Relaxed surfaces of Pd2AlAu (I4/mmm)

Miller indices refer to the conventional cell with roughly a = 4.1 Å, c = 7.2 Å. A slab's termination, or an adsorbate's site, needn't be the most stable one. Unless it was free, the lattice is the bulk crystal's, which may come from another functional.

A (112) slab (4 Al, 4 Au and 8 Pd atoms), relaxed in r2SCAN with the first 8 atoms held:
16
Lattice="4.6917 0 0 0 5.7197 0 0 0 21.0814" pbc="T T F"
Au 2.948 0 9.407
Pd 0.603 1.43 9.407
Al 2.948 2.86 9.407
Pd 0.603 4.29 9.407
Al 1.205 0 11.674
Pd 3.551 1.43 11.674
Au 1.205 2.86 11.674
Pd 3.551 4.29 11.674
Au 0.062 2.86 7.018
Pd 2.415 1.426 7.192
Pd 2.415 4.293 7.192
Al 0.054 0 7.285
Al 4.1 2.86 13.797
Pd 1.738 1.434 13.89
Pd 1.738 4.286 13.89
Au 4.091 0 14.063

A (112) slab (4 Al, 4 Au and 8 Pd atoms), relaxed in r2SCAN with the first 8 atoms held:
16
Lattice="4.6917 0 0 0 5.7197 0 0 0 21.0814" pbc="T T F"
Au 0.062 2.86 5.768
Pd 2.415 1.426 5.942
Pd 2.415 4.293 5.942
Al 0.054 0 6.035
Au 2.948 0 8.157
Pd 0.603 1.43 8.157
Al 2.948 2.86 8.157
Pd 0.603 4.29 8.157
Au 1.33 2.86 10.335
Al 1.277 0 10.408
Pd 3.665 1.399 10.462
Pd 3.665 4.321 10.462
Al 4.088 2.86 12.548
Pd 1.699 1.434 12.588
Pd 1.699 4.286 12.588
Au 4.053 0 12.875

A (112) slab with F added as an adsorbate (8 Al, 8 Au, 1 F and 16 Pd atoms), relaxed in r2SCAN with the first 16 atoms held:
33
Lattice="4.6917 5.7197 0 -4.6917 5.7197 0 0 0 21.0814" pbc="T T F"
Au 0.062 2.86 5.768
Au 0.062 8.58 5.768
Pd -2.276 4.293 5.942
Pd 2.415 4.293 5.942
Pd -2.276 7.146 5.942
Pd 2.415 7.146 5.942
Al -4.638 5.72 6.035
Al 0.054 5.72 6.035
Pd 0.603 1.43 8.157
Al -1.743 2.86 8.157
Pd 0.603 4.29 8.157
Au -1.743 5.72 8.157
Au 2.948 5.72 8.157
Pd 0.603 7.15 8.157
Al -1.743 8.58 8.157
Pd 0.603 10.009 8.157
Au 1.339 2.86 10.295
Au 1.379 8.58 10.302
Al -3.424 5.708 10.362
Al 1.268 5.732 10.362
Pd -1.025 7.13 10.453
Pd -1.025 10.029 10.453
Pd -0.991 1.39 10.576
Pd -0.991 4.329 10.576
Pd -3.14 4.308 12.538
Pd 1.468 4.321 12.506
Pd -3.223 7.119 12.506
Pd 1.551 7.131 12.538
Al -0.747 8.58 12.552
Al -0.836 2.86 12.761
Au 3.861 5.581 12.921
Au -0.831 5.858 12.921
F -0.781 2.86 14.436

A (112) slab (8 Al, 8 Au and 16 Pd atoms), relaxed in r2SCAN with the first 16 atoms held:
32
Lattice="4.6917 5.7197 0 -4.6917 5.7197 0 0 0 21.0814" pbc="T T F"
Au 0.062 2.86 5.768
Au 0.062 8.58 5.768
Pd -2.276 4.293 5.942
Pd 2.415 4.293 5.942
Pd -2.276 7.146 5.942
Pd 2.415 7.146 5.942
Al -4.638 5.72 6.035
Al 0.054 5.72 6.035
Pd 0.603 1.43 8.157
Al -1.743 2.86 8.157
Pd 0.603 4.29 8.157
Au -1.743 5.72 8.157
Au 2.948 5.72 8.157
Pd 0.603 7.15 8.157
Al -1.743 8.58 8.157
Pd 0.603 10.009 8.157
Au 1.34 2.86 10.329
Au 1.341 8.58 10.336
Al -3.406 5.717 10.407
Al 1.286 5.722 10.407
Pd -1.013 1.395 10.471
Pd -1.013 4.325 10.471
Pd -1.02 7.12 10.462
Pd -1.02 10.039 10.462
Al -0.604 8.58 12.549
Al -0.616 2.86 12.559
Pd -2.984 4.285 12.589
Pd 1.678 4.289 12.578
Pd -3.014 7.151 12.578
Pd 1.708 7.154 12.589
Au -0.645 5.743 12.885
Au 4.047 5.696 12.885
